Relaxed structures from a DFT study of Si3Ge (P-4m2) with P on 2.08% of the Si sites (7.5×10²⁰ cm⁻³); ordered alloy, periodic array of neutral dopants, site beside 4 Si, at the undoped r2SCAN lattice

They can include metastable forms, forms that only their symmetry keeps from distorting, and reference structures, such as a clean host or a free molecule. Many lattices were held, and may come from another functional.

A doped cell (16 Ge, 1 P and 47 Si atoms), relaxed in r2SCAN on the undoped crystal's lattice:
64
Lattice="0 0 -10.9852 7.7711 7.7711 5.4926 7.7711 -7.7711 -5.4926" pbc="T T T"
P 7.771 -5.828 -15.068
Si 5.841 -5.828 -13.738
Si 9.701 -5.828 -13.738
Si 5.845 -3.877 -12.401
Si 9.697 -3.877 -12.401
Ge 7.771 -3.882 -10.981
Ge 3.897 -0.007 -10.979
Ge 7.771 0 -10.982
Ge 11.645 -0.007 -10.979
Si 7.771 -5.828 -9.581
Si 3.898 -1.956 -9.582
Si 11.644 -1.956 -9.582
Si 7.771 -1.942 -9.577
Si 3.878 1.943 -9.592
Si 7.771 1.943 -9.581
Si 11.665 1.943 -9.592
Si 1.952 -1.953 -8.242
Si 5.838 -1.948 -8.228
Si 9.704 -1.948 -8.228
Si 5.821 1.943 -8.235
Si 9.721 1.943 -8.235
Si 5.812 -3.9 -6.89
Si 9.73 -3.9 -6.89
Si 1.926 -0.009 -6.909
Si 5.826 -0.001 -6.898
Si 9.716 -0.001 -6.898
Si 13.616 -0.009 -6.909
Si 5.826 3.886 -6.898
Si 9.716 3.886 -6.898
Ge 7.771 -3.867 -5.497
Ge 3.879 0.012 -5.505
Ge 7.771 -0.005 -5.498
Ge 11.664 0.012 -5.505
Ge 3.879 3.874 -5.505
Ge 7.771 3.89 -5.498
Ge 11.664 3.874 -5.505
Ge 7.771 7.753 -5.497
Si 3.873 -1.929 -4.089
Si 7.771 -1.937 -4.066
Si 11.669 -1.929 -4.089
Si 3.886 1.943 -4.091
Si 7.771 1.943 -4.087
Si 11.656 1.943 -4.091
Si 7.771 5.823 -4.066
Si 1.945 1.943 -2.751
Si 13.597 1.943 -2.751
Si 5.819 -1.932 -2.749
Si 9.723 -1.932 -2.749
Si 5.828 1.943 -2.748
Si 9.715 1.943 -2.748
Si 5.819 5.818 -2.749
Si 1.959 0.015 -1.398
Si 5.832 0.004 -1.403
Si 9.71 0.004 -1.403
Si 13.583 0.015 -1.398
Si 5.832 3.881 -1.403
Si 9.71 3.881 -1.403
Ge 3.897 3.893 0.006
Ge 7.771 3.886 0.003
Ge 11.645 3.893 0.006
Ge 7.771 7.767 0.004
Si 7.771 5.828 1.408
Si 5.838 5.833 2.757
Si 9.704 5.833 2.757

A doped cell (16 Ge, 1 P and 47 Si atoms), relaxed in r2SCAN on the undoped crystal's lattice:
64
Lattice="0 0 -10.9852 7.7711 7.7711 5.4926 7.7711 -7.7711 -5.4926" pbc="T T T"
Si 7.779 -5.824 -15.063
Si 5.832 -5.825 -13.714
Si 5.818 -3.875 -12.393
Si 9.714 -3.888 -12.394
Ge 7.761 -7.752 -10.992
Ge 7.761 -3.899 -10.994
Ge 0.016 -0.006 -10.971
Ge 3.87 -0.005 -10.972
Si 7.768 -5.825 -9.573
Si 3.893 -1.948 -9.573
Si 7.781 -1.945 -9.59
Si 11.647 -1.945 -9.59
Si 3.878 1.947 -9.571
Si 7.764 1.946 -9.582
Si 11.663 1.946 -9.583
Si 1.942 -1.935 -8.252
Si 5.828 -5.825 -8.233
Si 9.714 -5.825 -8.237
Si 5.84 -1.951 -8.236
Si 13.587 -1.951 -8.236
Si 9.714 -1.939 -8.24
P 1.943 1.944 -8.235
Si 5.823 1.946 -8.221
Si 9.714 1.946 -8.237
Si 5.834 -3.892 -6.884
Si 9.713 -3.879 -6.9
Si 1.942 0.01 -6.9
Si 5.838 -0.004 -6.898
Si 9.713 0.004 -6.897
Si 13.589 -0.003 -6.898
Si 5.839 3.897 -6.901
Si 9.714 3.888 -6.898
Ge 3.887 -3.882 -5.491
Ge 7.786 -3.871 -5.479
Ge 11.64 -3.872 -5.48
Ge 3.895 0.019 -5.499
Ge 7.775 0.009 -5.489
Ge 11.652 0.01 -5.489
Ge 3.896 3.873 -5.502
Ge 7.775 3.886 -5.491
Ge 11.653 3.887 -5.491
Si 3.874 -1.935 -4.097
Si 7.764 -1.928 -4.08
Si 11.664 -1.929 -4.081
Si 3.889 1.947 -4.08
Si 7.771 1.949 -4.082
Si 11.656 1.949 -4.082
Si 7.763 5.822 -4.08
Si 9.714 -1.943 -2.758
Si 1.942 -1.939 -2.746
Si 5.815 -1.927 -2.744
Si 13.612 -1.926 -2.744
Si 5.828 1.946 -2.739
Si 9.713 1.947 -2.743
Si 1.942 0.001 -1.407
Si 5.823 0.013 -1.391
Si 9.714 -0.002 -1.397
Si 13.605 0.014 -1.391
Si 5.822 3.88 -1.391
Si 9.714 3.896 -1.397
Ge 7.77 0.004 0.003
Ge 11.658 0.003 0.002
Ge 7.77 3.889 0.002
Si 7.781 5.836 1.396
